Relaxed structures from a DFT study of Mo on C's site in SiC (P63mc)

They can include metastable forms and reference structures, such as a clean host or a free molecule. Learned potentials proposed many of the starting structures, and made any amorphous part.

A periodic cell (C47MoSi48, charge +3, net moment 1 μB), relaxed in DD-RSH-CAM:
96
Lattice="0 0 10.0772 9.2335 5.3309 0 0 10.6619 0" pbc="T T T"
Si 0.001 5.305 -0.001
Si 6.155 5.31 0.005
Si 4.612 7.979 0.014
Si 3.079 10.641 0.005
Si 4.623 13.31 0.014
C 0 10.462 1.795
C 1.542 2.64 1.924
C 0 5.273 1.941
C 3.148 5.346 1.868
C 6.167 5.308 1.897
C 1.544 7.944 1.894
C 4.627 7.981 1.903
C 7.693 7.971 1.923
C 3.068 10.637 1.896
C 6.087 10.677 1.868
C 4.61 13.313 1.904
C 7.69 13.275 1.894
Si 0 1.508 2.187
Si 1.664 4.503 2.449
Si 7.567 9.834 2.448
Si 4.641 4.418 2.533
Si 0 7.091 2.546
Si 3.094 7.104 2.531
Si 6.135 7.069 2.545
Si 1.565 9.708 2.508
Si 4.591 9.748 2.533
Si 3.098 12.4 2.546
Si 6.139 12.434 2.532
Si 7.668 15.039 2.51
Mo 9.231 8.532 3.631
C 4.618 4.428 4.424
C 1.557 4.47 4.429
C 7.693 4.462 4.403
C -0.001 7.133 4.429
C 3.061 7.101 4.422
C 6.098 7.085 4.435
C 1.542 9.796 4.401
C 4.614 9.759 4.425
C 7.675 9.802 4.427
C 3.135 12.415 4.434
C 6.175 12.43 4.425
Si 0 10.603 5.047
Si 3.11 5.334 5.075
Si 6.142 5.317 5.062
Si 0.001 5.415 5.114
Si 1.54 7.999 5.056
Si 4.581 7.991 5.066
Si 3.093 10.649 5.062
Si 6.122 10.666 5.075
Si 4.653 13.323 5.067
Si 7.693 13.328 5.056
Si 1.724 2.672 5.168
Si 7.507 8.005 5.173
C 0 0.026 6.913
C 6.157 5.319 6.939
C 1.543 7.989 6.93
C 4.611 7.992 6.945
C 3.077 10.65 6.939
C 4.624 13.323 6.945
C 7.691 13.319 6.931
C 1.559 2.661 6.989
C 0 5.326 6.96
C 3.082 5.325 6.95
C 7.675 7.992 6.992
C 6.153 10.655 6.951
Si 0.001 8.86 7.536
Si 0.002 3.549 7.573
Si 3.108 3.557 7.597
Si 1.548 6.217 7.58
Si 4.625 6.217 7.572
Si 7.68 6.204 7.577
Si 3.077 8.876 7.577
Si 6.128 8.888 7.599
Si 1.556 11.535 7.576
Si 4.611 11.548 7.572
Si 7.688 11.547 7.581
Si 6.16 14.206 7.578
C 0.002 8.834 9.416
C 0.002 3.536 9.467
C 3.087 3.542 9.484
C 1.543 6.195 9.475
C 4.632 6.212 9.457
C 7.7 6.198 9.465
C 3.078 8.867 9.468
C 6.15 8.874 9.484
C 1.537 11.53 9.465
C 4.605 11.543 9.457
C 7.694 11.526 9.475
C 6.16 14.198 9.469
Si 0.001 10.587 9.992
Si 1.542 2.653 10.06
Si 3.102 5.327 10.06
Si 1.543 7.972 10.076
Si 7.693 7.984 10.059
Si 6.133 10.658 10.06
Si 7.692 13.302 10.076

A periodic cell (C47MoSi48, charge +2), relaxed in DD-RSH-CAM:
96
Lattice="0 0 10.0772 9.2335 5.3309 0 0 10.6619 0" pbc="T T T"
Si 0.02 5.341 0.003
Si 6.185 5.346 0.006
Si 1.559 7.998 0.014
Si 3.098 10.671 0.002
Si 6.169 10.675 0.014
C 1.71 2.762 1.778
C 0.027 5.336 1.893
C 3.125 5.355 1.888
C 6.217 5.364 1.938
C 1.554 8.002 1.902
C 4.575 8.042 1.863
C 7.712 8.033 1.921
C 0.042 10.656 1.921
C 3.098 10.679 1.892
C 6.17 10.668 1.902
C 7.715 13.265 1.862
C 4.663 13.352 1.889
Si 0.219 1.901 2.143
Si 1.58 4.491 2.504
Si 4.64 4.454 2.544
Si 0.031 7.1 2.53
Si 3.078 7.119 2.529
Si 6.051 7.189 2.48
Si 1.584 9.768 2.547
Si 4.627 9.802 2.53
Si 7.714 9.812 2.547
Si 3.142 12.447 2.504
Si 6.167 12.43 2.529
Si 7.714 14.97 2.48
Mo 8.065 6.432 3.638
C 3.05 1.764 4.395
C 1.517 4.422 4.395
C 4.602 4.432 4.427
C 0.012 7.112 4.423
C 3.091 7.093 4.421
C 6.111 7.105 4.415
C 1.583 9.732 4.439
C 4.628 9.78 4.423
C 7.682 9.829 4.439
C 6.152 12.454 4.421
C 7.671 15.063 4.415
Si 1.511 2.647 4.996
Si 4.606 2.664 5.045
Si 3.073 5.32 5.045
Si 0.005 5.344 5.052
Si 6.109 5.301 5.095
Si 1.561 7.967 5.061
Si 4.607 8.012 5.066
Si 3.094 10.656 5.052
Si 6.143 10.692 5.062
Si 7.705 13.307 5.066
Si 7.618 8.124 5.168
Si 0.074 10.529 5.168
C 1.508 2.646 6.892
C 0.013 5.334 6.934
C 3.083 5.335 6.922
C 1.547 7.989 6.943
C 4.619 8.002 6.947
C 3.089 10.668 6.934
C 6.155 10.669 6.943
C 4.625 13.326 6.922
C 7.703 13.323 6.947
C 6.167 5.335 6.951
C 7.683 8.02 6.997
C 0.017 10.636 6.996
Si 3.092 3.56 7.517
Si 0.007 3.571 7.57
Si 1.551 6.218 7.571
Si 4.621 6.225 7.572
Si 7.704 6.222 7.568
Si 0.015 8.855 7.596
Si 3.078 8.891 7.566
Si 6.14 8.908 7.596
Si 1.56 11.543 7.569
Si 7.703 11.543 7.566
Si 4.624 11.557 7.571
Si 6.165 14.213 7.572
C 3.126 3.579 9.401
C 1.561 0.902 9.458
C 0.025 3.563 9.458
C 1.56 6.225 9.464
C 4.643 6.233 9.468
C 7.718 6.23 9.467
C 0.017 8.881 9.482
C 3.081 8.9 9.453
C 6.163 8.898 9.482
C 7.712 11.541 9.453
C 4.635 11.562 9.464
C 6.183 14.228 9.468
Si 1.609 2.704 9.984
Si 3.103 5.344 10.07
Si 4.611 8.016 10.061
Si 7.706 8.009 10.064
Si 0.018 10.662 10.064
Si 4.642 13.339 10.07
Si 7.711 13.309 10.061

A periodic cell (C47MoSi48, charge +1, net moment 1 μB), relaxed in DD-RSH-CAM:
96
Lattice="0 0 10.0772 9.2335 5.3309 0 0 10.6619 0" pbc="T T T"
Si 0.004 5.337 0.008
Si 1.55 7.988 0.022
Si 4.604 8.005 0.006
Si 3.085 10.662 0.007
Si 6.154 10.676 0.022
Si 7.696 13.312 0.006
C 1.709 2.764 1.754
C 0.004 5.337 1.895
C 6.143 5.324 1.878
C 3.096 5.35 1.881
C 1.552 7.996 1.908
C 4.606 8.017 1.886
C 7.709 8.022 1.902
C 0.029 10.662 1.902
C 3.085 10.663 1.894
C 6.162 10.673 1.908
C 4.643 13.334 1.881
C 7.707 13.308 1.886
Si 0.206 1.896 2.083
Si 4.611 4.439 2.519
Si 1.558 4.483 2.506
Si 0.015 7.109 2.531
Si 3.086 7.111 2.531
Si 6.109 7.111 2.488
Si 1.563 9.765 2.549
Si 4.625 9.786 2.531
Si 7.699 9.799 2.549
Si 3.122 12.436 2.506
Si 6.162 12.445 2.531
Si 7.674 15.063 2.488
Mo 8.281 6.56 3.825
C 3.03 1.764 4.392
C 1.504 4.407 4.392
C 4.604 4.435 4.41
C 7.689 4.448 4.407
C 0.009 7.116 4.423
C 3.101 7.079 4.423
C 6.157 7.1 4.407
C 1.594 9.703 4.448
C 4.628 9.778 4.424
C 7.661 9.856 4.448
C 6.142 12.473 4.423
Si 1.363 2.564 4.928
Si 4.578 2.666 5.03
Si 0.004 5.344 5.046
Si 3.06 5.298 5.03
Si 3.091 10.658 5.046
Si 6.123 5.312 5.075
Si 1.57 7.95 5.06
Si 4.625 8.003 5.054
Si 6.131 10.712 5.06
Si 7.704 13.331 5.054
Si 7.593 8.182 5.247
Si 0.11 10.482 5.245
C 1.486 2.635 6.877
C 4.609 2.66 6.911
C 0.001 5.331 6.934
C 3.07 5.326 6.911
C 6.157 5.331 6.941
C 1.54 7.979 6.946
C 4.613 7.998 6.94
C 3.078 10.662 6.934
C 6.141 10.671 6.946
C 7.695 13.323 6.941
C 7.654 8.035 7.059
C 0.013 10.607 7.058
Si 3.064 3.546 7.494
Si 0.003 3.565 7.577
Si 1.542 6.208 7.568
Si 4.606 6.218 7.559
Si 7.693 6.218 7.574
Si 0.006 8.834 7.619
Si 3.071 8.884 7.567
Si 6.115 8.915 7.62
Si 1.551 11.547 7.577
Si 7.69 11.544 7.567
Si 4.609 11.558 7.568
Si 6.15 14.207 7.559
C 3.119 3.577 9.381
C 1.553 0.899 9.463
C 0.016 3.561 9.463
C 1.545 6.218 9.462
C 4.621 6.232 9.452
C 7.695 6.22 9.472
C 0.007 8.861 9.495
C 3.073 8.89 9.459
C 6.138 8.903 9.496
C 7.697 11.543 9.459
C 4.619 11.556 9.462
C 6.169 14.213 9.452
Si 1.609 2.706 9.977
Si 4.627 2.672 10.063
Si 3.088 5.337 10.063
Si 6.15 5.327 10.068
Si 7.689 8.007 10.06
Si 0.006 10.652 10.06

A periodic cell (C47MoSi48), relaxed in DD-RSH-CAM:
96
Lattice="0 0 10.0772 9.2335 5.3309 0 0 10.6619 0" pbc="T T T"
Si 0.002 5.334 0.009
Si 1.55 7.985 0.024
Si 4.608 8.004 0.016
Si 3.082 10.662 0.009
Si 6.151 10.677 0.024
Si 7.696 13.316 0.016
C 1.714 2.766 1.737
C 0.004 5.339 1.895
C 3.094 5.349 1.879
C 6.137 5.32 1.869
C 1.559 7.991 1.907
C 4.626 8.011 1.898
C 7.709 8.028 1.884
C 0.034 10.659 1.884
C 3.087 10.661 1.894
C 6.161 10.682 1.907
C 4.641 13.332 1.879
C 7.711 13.328 1.898
Si 0.209 1.898 2.103
Si 4.611 4.439 2.514
Si 7.68 4.446 2.502
Si 1.556 4.475 2.507
Si 0.015 7.112 2.531
Si 3.096 7.109 2.533
Si 6.151 7.094 2.503
Si 1.56 9.764 2.545
Si 4.628 9.785 2.532
Si 7.697 9.796 2.545
Si 3.115 12.438 2.507
Si 6.165 12.455 2.533
Mo 8.383 6.619 3.92
C 3.02 1.764 4.393
C 1.499 4.4 4.393
C 4.602 4.434 4.406
C 7.687 4.452 4.417
C 0.007 7.115 4.424
C 3.105 7.071 4.424
C 6.159 7.096 4.417
C 1.609 9.677 4.441
C 4.627 9.778 4.424
C 7.646 9.882 4.442
C 6.136 12.48 4.423
Si 1.302 2.53 4.917
Si 4.568 2.666 5.024
Si 0.001 5.343 5.039
Si 3.054 5.289 5.024
Si 4.632 7.995 5.049
Si 3.088 10.657 5.039
Si 7.701 13.341 5.049
Si 6.128 5.315 5.064
Si 1.575 7.938 5.057
Si 6.123 10.722 5.057
Si 7.575 8.211 5.244
Si 0.126 10.451 5.243
C 1.484 2.634 6.881
C 4.605 2.66 6.907
C 3.068 5.323 6.908
C 6.154 5.33 6.936
C 1.54 7.974 6.946
C 4.609 7.997 6.939
C 3.076 10.659 6.931
C 6.137 10.674 6.946
C 9.231 10.661 6.931
C 7.692 13.32 6.939
C 7.644 8.047 7.066
C 0.019 10.593 7.065
Si 3.058 3.542 7.49
Si 0 3.562 7.575
Si 1.541 6.204 7.565
Si 4.606 6.217 7.556
Si 7.697 6.22 7.559
Si 0.005 8.829 7.621
Si 3.07 8.881 7.566
Si 6.109 8.916 7.622
Si 1.546 11.546 7.575
Si 7.687 11.544 7.566
Si 4.605 11.559 7.566
Si 6.149 14.207 7.556
C 3.12 3.578 9.375
C 4.62 6.232 9.449
C 6.169 14.212 9.449
C 1.553 0.896 9.46
C 0.014 3.562 9.46
C 1.545 6.215 9.46
C 7.694 6.219 9.463
C 0.008 8.853 9.495
C 3.074 8.887 9.461
C 6.132 8.907 9.496
C 7.695 11.545 9.462
C 4.615 11.557 9.46
Si 1.607 2.705 9.975
Si 4.625 2.673 10.063
Si 3.089 5.334 10.063
Si 6.15 5.328 10.066
Si 7.685 8.007 10.061
Si 0.004 10.649 10.061

A periodic cell (C47MoSi48, charge -1, net moment 1 μB), relaxed in DD-RSH-CAM:
96
Lattice="0 0 10.0772 9.2335 5.3309 0 0 10.6619 0" pbc="T T T"
Si 0.005 0.017 0.01
Si 0.001 5.335 0.011
Si 1.548 7.989 0.025
Si 4.61 8.002 0.018
Si 7.712 7.992 0.01
Si 3.082 10.66 0.011
Si 6.153 10.673 0.025
Si 7.696 13.319 0.018
C 1.72 2.77 1.766
C 3.089 5.348 1.881
C 6.127 5.314 1.861
C 1.558 7.985 1.908
C 4.615 8.004 1.897
C 7.664 8.046 1.906
C 0.028 10.61 1.906
C 3.081 10.658 1.899
C 6.155 10.684 1.907
C 9.232 10.666 1.899
C 4.637 13.328 1.881
C 7.7 13.322 1.898
Si 0.169 1.874 1.954
Si 4.605 4.436 2.51
Si 7.678 4.445 2.504
Si 1.554 4.465 2.513
Si 0.009 7.114 2.53
Si 3.092 7.106 2.527
Si 6.149 7.092 2.504
Si 4.627 9.778 2.53
Si 3.104 12.441 2.513
Si 6.161 12.452 2.527
Si 1.553 9.754 2.554
Si 7.684 9.795 2.554
Mo 8.402 6.629 3.861
C 3.028 1.764 4.398
C 1.503 4.407 4.398
C 4.606 4.436 4.406
C 7.692 4.458 4.415
C 0.011 7.119 4.424
C 3.109 7.073 4.423
C 6.168 7.098 4.415
C 1.615 9.677 4.449
C 4.632 9.779 4.425
C 7.649 9.889 4.449
C 6.14 12.482 4.423
Si 1.302 2.53 4.91
Si 4.571 2.667 5.024
Si 0.003 5.346 5.04
Si 3.058 5.292 5.024
Si 4.643 7.996 5.046
Si 3.093 10.658 5.04
Si 7.707 13.349 5.046
Si 6.14 5.321 5.059
Si 1.578 7.942 5.059
Si 6.128 10.723 5.06
Si 7.596 8.203 5.234
Si 0.13 10.474 5.232
C 1.489 2.637 6.882
C 4.606 2.661 6.909
C 3.069 5.324 6.909
C 6.155 5.33 6.933
C 1.543 7.974 6.948
C 4.613 7.998 6.938
C 3.079 10.659 6.931
C 6.138 10.676 6.949
C 9.232 10.665 6.931
C 7.694 13.323 6.938
C 7.65 8.046 7.06
C 0.021 10.599 7.059
Si 3.057 3.542 7.499
Si 0.003 3.564 7.579
Si 1.541 6.205 7.569
Si 4.608 6.217 7.556
Si 7.698 6.221 7.564
Si 0.007 8.836 7.624
Si 3.073 8.882 7.569
Si 6.117 8.914 7.625
Si 1.549 11.548 7.578
Si 7.69 11.547 7.569
Si 4.605 11.559 7.57
Si 6.149 14.209 7.556
C 3.114 3.575 9.382
C 4.617 6.231 9.447
C 6.166 14.21 9.447
C 0.016 3.575 9.458
C 1.544 6.217 9.463
C 7.683 6.213 9.459
C 0.007 8.862 9.497
C 3.076 8.887 9.462
C 6.139 8.902 9.498
C 7.695 11.547 9.462
C 1.565 11.554 9.458
C 4.617 11.556 9.463
Si 1.59 2.695 10.003
Si 4.62 2.672 10.066
Si 3.085 5.331 10.066
Si 6.145 5.325 10.064

A periodic cell (C47MoSi48, charge -2), relaxed in DD-RSH-CAM:
96
Lattice="0 0 10.0772 9.2335 5.3309 0 0 10.6619 0" pbc="T T T"
Si 0.003 0.081 0.043
Si -0.001 5.337 0.011
Si 1.543 7.998 0.026
Si 4.618 8.001 0.018
Si 7.766 7.959 0.043
Si 3.083 10.658 0.011
Si 6.158 10.665 0.026
Si 7.699 13.327 0.018
Si 0.139 1.857 1.843
C 1.718 2.768 1.794
C 6.115 5.308 1.85
C 3.083 5.346 1.882
C 1.557 7.981 1.908
C 4.606 7.996 1.897
C 7.629 8.062 1.939
C 0.025 10.573 1.94
C 3.08 10.653 1.901
C 6.151 10.686 1.907
C 9.227 10.666 1.902
C 4.633 13.324 1.882
C 7.69 13.319 1.898
Si 4.599 4.432 2.503
Si 7.673 4.448 2.505
Si 1.55 4.457 2.516
Si 0.004 7.118 2.528
Si 3.089 7.103 2.523
Si 6.148 7.087 2.505
Si 4.628 9.771 2.527
Si 3.096 12.44 2.516
Si 6.157 12.451 2.523
Si 1.549 9.745 2.56
Si 7.674 9.797 2.561
Mo 8.406 6.631 3.822
C 3.034 1.763 4.402
C 1.506 4.413 4.402
C 4.607 4.437 4.403
C 7.695 4.462 4.414
C 0.013 7.123 4.424
C 3.112 7.075 4.425
C 6.172 7.098 4.413
C 4.637 9.778 4.424
C 6.143 12.484 4.425
C 1.622 9.677 4.455
C 7.653 9.895 4.455
Si 1.304 2.53 4.904
Si 4.573 2.668 5.024
Si 3.059 5.293 5.024
Si 0.006 5.351 5.039
Si 4.652 7.995 5.044
Si 3.098 10.657 5.039
Si 7.71 13.357 5.044
Si 6.145 5.325 5.053
Si 1.581 7.945 5.063
Si 6.132 10.724 5.063
Si 7.612 8.197 5.223
Si 0.131 10.491 5.222
C 1.491 2.638 6.879
C 4.606 2.661 6.91
C 0.001 5.338 6.927
C 3.069 5.324 6.911
C 6.153 5.329 6.925
C 4.617 7.998 6.937
C 3.084 10.658 6.927
C 7.696 13.326 6.938
C 1.544 7.977 6.952
C 6.141 10.675 6.952
C 7.656 8.045 7.053
C 0.023 10.604 7.052
Si 3.054 3.54 7.507
Si 0.005 3.567 7.578
Si 1.541 6.208 7.573
Si 4.608 6.217 7.555
Si 7.695 6.22 7.561
Si 0.007 8.846 7.634
Si 3.077 8.883 7.571
Si 6.126 8.91 7.635
Si 1.553 11.548 7.578
Si 7.693 11.55 7.571
Si 4.607 11.557 7.573
Si 6.15 14.209 7.555
C 0.022 3.593 9.446
C 3.106 3.57 9.389
C 4.611 6.229 9.445
C 7.663 6.201 9.44
C 1.583 11.55 9.447
C 6.161 14.206 9.445
C 1.542 6.222 9.465
C 0.007 8.88 9.505
C 3.079 8.886 9.463
C 6.154 8.893 9.505
C 4.62 11.552 9.465
C 7.696 11.551 9.463
Si 1.563 2.679 10.025
Si 4.615 2.668 10.068
Si 3.079 5.328 10.067
Si 6.139 5.321 10.056

A periodic cell (C47MoSi48, charge +2, net moment 2 μB), relaxed in DD-RSH-CAM:
96
Lattice="0 0 10.0772 9.2335 5.3309 0 0 10.6619 0" pbc="T T T"
Si 0.013 5.342 0.003
Si 1.56 7.993 0.015
Si 4.615 8.007 0
Si 3.096 10.665 0.003
Si 6.165 10.679 0.015
Si 7.705 13.317 0
C 1.724 2.77 1.765
C 0.026 0.023 1.923
C 0.015 5.34 1.891
C 6.146 5.323 1.87
C 3.105 5.357 1.879
C 1.558 8.004 1.901
C 4.614 8.022 1.885
C 7.729 8.004 1.923
C 3.095 10.667 1.891
C 6.173 10.671 1.901
C 4.654 13.334 1.879
C 7.717 13.309 1.885
Si 0.236 1.911 2.122
Si 4.614 4.439 2.513
Si 1.57 4.494 2.504
Si 0.025 7.113 2.527
Si 3.092 7.116 2.527
Si 6.106 7.107 2.469
Si 1.578 9.767 2.54
Si 4.635 9.79 2.527
Si 7.71 9.807 2.54
Si 3.14 12.437 2.504
Si 6.172 12.443 2.527
Si 7.671 15.059 2.47
Mo 8.216 6.52 3.831
C 3.042 1.763 4.391
C 1.512 4.415 4.391
C 4.604 4.433 4.406
C 7.693 4.453 4.42
C 0.019 7.122 4.42
C 3.11 7.08 4.42
C 6.166 7.098 4.42
C 1.623 9.696 4.432
C 4.641 9.78 4.42
C 7.672 9.881 4.432
C 6.149 12.476 4.419
Si 1.43 2.6 4.964
Si 4.59 2.667 5.034
Si 3.069 5.305 5.034
Si 0.015 5.356 5.048
Si 3.109 10.659 5.048
Si 6.102 5.298 5.089
Si 1.583 7.944 5.059
Si 4.621 8.009 5.058
Si 6.135 10.723 5.059
Si 7.71 13.321 5.058
Si 7.569 8.239 5.222
Si 0.148 10.429 5.221
C 1.502 2.642 6.886
C 0.009 5.334 6.932
C 3.077 5.33 6.912
C 6.158 5.33 6.946
C 1.548 7.986 6.943
C 4.623 8 6.939
C 3.087 10.664 6.932
C 6.154 10.671 6.943
C 4.618 13.323 6.911
C 7.703 13.327 6.939
C 7.673 8.029 7.028
C 0.02 10.624 7.027
Si 3.082 3.553 7.504
Si 0.013 3.57 7.575
Si 1.55 6.214 7.568
Si 4.611 6.222 7.562
Si 7.696 6.217 7.569
Si 0.013 8.843 7.613
Si 3.081 8.886 7.567
Si 6.128 8.913 7.613
Si 1.562 11.55 7.575
Si 7.7 11.548 7.567
Si 4.619 11.559 7.568
Si 6.157 14.205 7.562
C 3.127 3.58 9.389
C 1.559 0.901 9.463
C 0.024 3.561 9.463
C 1.553 6.222 9.46
C 4.628 6.235 9.451
C 7.703 6.222 9.465
C 0.017 8.875 9.493
C 3.085 8.893 9.457
C 6.157 8.9 9.493
C 7.707 11.549 9.457
C 4.629 11.557 9.459
C 6.177 14.214 9.451
Si 1.615 2.707 9.979
Si 3.095 5.342 10.062
Si 6.153 5.327 10.058
Si 7.703 8.002 10.058
Si 0.011 10.663 10.058
Si 4.636 13.333 10.062

A periodic cell (C47MoSi48, charge -2, net moment 2 μB), relaxed in DD-RSH-CAM:
96
Lattice="0 0 10.0772 9.2335 5.3309 0 0 10.6619 0" pbc="T T T"
Si 0.005 0.01 0.001
Si 0 5.33 0.012
Si 1.544 7.986 0.028
Si 4.609 8.003 0.022
Si 7.706 7.995 0.002
Si 3.077 10.663 0.012
Si 6.149 10.672 0.028
Si 7.697 13.318 0.022
C 1.737 2.779 1.741
C 0 5.331 1.9
C 3.095 5.349 1.881
C 6.147 5.325 1.881
C 1.556 7.986 1.909
C 4.617 8.004 1.901
C 7.663 8.044 1.874
C 0.027 10.61 1.874
C 3.079 10.661 1.899
C 6.155 10.682 1.908
C 4.641 13.332 1.882
C 7.702 13.323 1.901
Si 0.189 1.885 1.988
Si 4.615 4.442 2.517
Si 1.558 4.458 2.517
Si 7.702 4.45 2.521
Si 0.008 7.11 2.532
Si 3.091 7.107 2.528
Si 6.165 7.11 2.522
Si 4.623 9.779 2.532
Si 3.102 12.447 2.517
Si 6.162 12.45 2.528
Si 1.54 9.764 2.554
Si 7.686 9.779 2.555
Mo 8.526 6.702 3.909
C 3.038 1.771 4.401
C 1.515 4.413 4.401
C 4.613 4.44 4.41
C 0.003 7.108 4.426
C 3.093 7.07 4.421
C 6.136 7.114 4.427
C 1.614 9.664 4.448
C 4.619 9.776 4.426
C 7.637 9.895 4.448
C 6.128 12.471 4.421
C 7.691 15.084 4.427
Si 1.284 2.52 4.893
Si 4.573 2.668 5.021
Si 0.003 5.335 5.034
Si 3.059 5.293 5.021
Si 6.159 5.333 5.049
Si 4.617 7.992 5.045
Si 3.082 10.662 5.033
Si 7.691 13.328 5.045
Si 1.568 7.935 5.055
Si 6.117 10.719 5.055
Si 7.589 8.202 5.23
Si 0.123 10.47 5.228
C 1.494 2.639 6.885
C 4.608 2.662 6.909
C 3.071 5.325 6.909
C 6.156 5.331 6.93
C 1.54 7.969 6.947
C 4.602 7.998 6.94
C 3.076 10.659 6.928
C 6.133 10.676 6.947
C 9.23 10.661 6.928
C 7.689 13.314 6.94
C 7.638 8.05 7.066
C 0.019 10.587 7.064
Si 3.056 3.541 7.496
Si 0.001 3.559 7.572
Si 1.54 6.201 7.568
Si 4.61 6.217 7.556
Si 7.699 6.222 7.558
Si 0.003 8.829 7.622
Si 3.066 8.882 7.569
Si 6.108 8.915 7.623
Si 1.544 11.549 7.571
Si 7.687 11.541 7.569
Si 4.601 11.56 7.568
Si 6.15 14.211 7.556
C 3.12 3.578 9.376
C 0.015 3.574 9.451
C 1.545 6.213 9.463
C 4.621 6.231 9.452
C 7.686 6.214 9.452
C 0.005 8.851 9.49
C 3.071 8.887 9.464
C 6.129 8.906 9.491
C 7.693 11.543 9.464
C 1.564 11.553 9.451
C 4.614 11.558 9.463
C 6.168 14.214 9.452
Si 1.591 2.695 9.994
Si 4.621 2.675 10.069
Si 3.088 5.33 10.069
Si 6.156 5.331 10.075

A periodic cell (C47MoSi48, charge +3, atomic moments summing to 0.8 μB), relaxed in r2SCAN:
96
Lattice="0 0 10.0772 9.2335 5.3309 0 0 10.6619 0" pbc="T T T"
Si 0.019 5.342 0.006
Si 1.557 8 0.015
Si 3.097 10.672 0.006
Si 6.168 10.675 0.016
Si 4.641 13.337 -0.001
C 1.708 2.762 1.796
C 0.025 5.335 1.898
C 3.118 5.358 1.893
C 6.199 5.355 1.933
C 1.548 8.007 1.904
C 4.57 8.044 1.869
C 7.716 8.015 1.918
C 0.028 10.67 1.919
C 3.094 10.681 1.897
C 6.17 10.663 1.904
C 4.662 13.347 1.893
C 7.713 13.262 1.869
Si 0.229 1.909 2.19
Si 6.042 7.18 2.445
Si 7.701 14.97 2.445
Si 4.627 4.448 2.543
Si 1.579 4.496 2.509
Si 0.031 7.099 2.534
Si 3.071 7.12 2.532
Si 1.583 9.77 2.548
Si 4.625 9.804 2.534
Si 7.714 9.813 2.546
Si 3.145 12.446 2.51
Si 6.164 12.426 2.534
Mo 8.024 6.409 3.651
C 3.057 1.768 4.403
C 1.522 4.429 4.402
C 4.599 4.431 4.427
C 0.013 7.114 4.426
C 3.089 7.097 4.425
C 6.122 7.113 4.426
C 1.59 9.735 4.437
C 4.628 9.78 4.426
C 7.687 9.836 4.437
C 6.154 12.454 4.426
C 7.682 15.071 4.427
Si 1.575 2.686 5.039
Si 4.615 2.664 5.056
Si 0.007 5.349 5.062
Si 3.076 5.33 5.055
Si 6.084 5.289 5.115
Si 1.56 7.967 5.068
Si 4.595 8.02 5.073
Si 3.099 10.659 5.062
Si 6.141 10.694 5.068
Si 7.707 13.296 5.074
Si 7.6 8.155 5.176
Si 0.091 10.499 5.177
C 1.516 2.651 6.907
C 0.012 5.336 6.938
C 3.081 5.338 6.929
C 1.547 7.994 6.946
C 4.62 8.003 6.948
C 3.089 10.669 6.939
C 6.158 10.669 6.946
C 4.625 13.326 6.929
C 7.703 13.326 6.949
C 6.16 5.333 6.96
C 7.688 8.017 6.993
C 0.015 10.645 6.994
Si 3.1 3.566 7.534
Si 0.008 3.575 7.576
Si 1.549 6.222 7.578
Si 4.615 6.229 7.579
Si 7.7 6.222 7.572
Si 0.013 8.857 7.6
Si 3.078 8.893 7.572
Si 6.138 8.908 7.599
Si 1.563 11.545 7.576
Si 7.702 11.545 7.572
Si 4.625 11.556 7.578
Si 6.164 14.208 7.579
C 3.123 3.579 9.415
C 1.558 0.903 9.464
C 0.023 3.562 9.463
C 1.557 6.226 9.468
C 4.638 6.235 9.472
C 7.711 6.228 9.464
C 0.015 8.884 9.484
C 3.08 8.902 9.458
C 6.163 8.898 9.483
C 7.711 11.542 9.458
C 4.633 11.562 9.469
C 6.18 14.225 9.472
Si 1.604 2.703 9.995
Si 3.099 5.346 10.076
Si 6.176 5.343 10.073
Si 4.609 8.019 10.061
Si 7.705 8.005 10.057
Si 0.013 10.666 10.057
Si 7.71 13.309 10.061
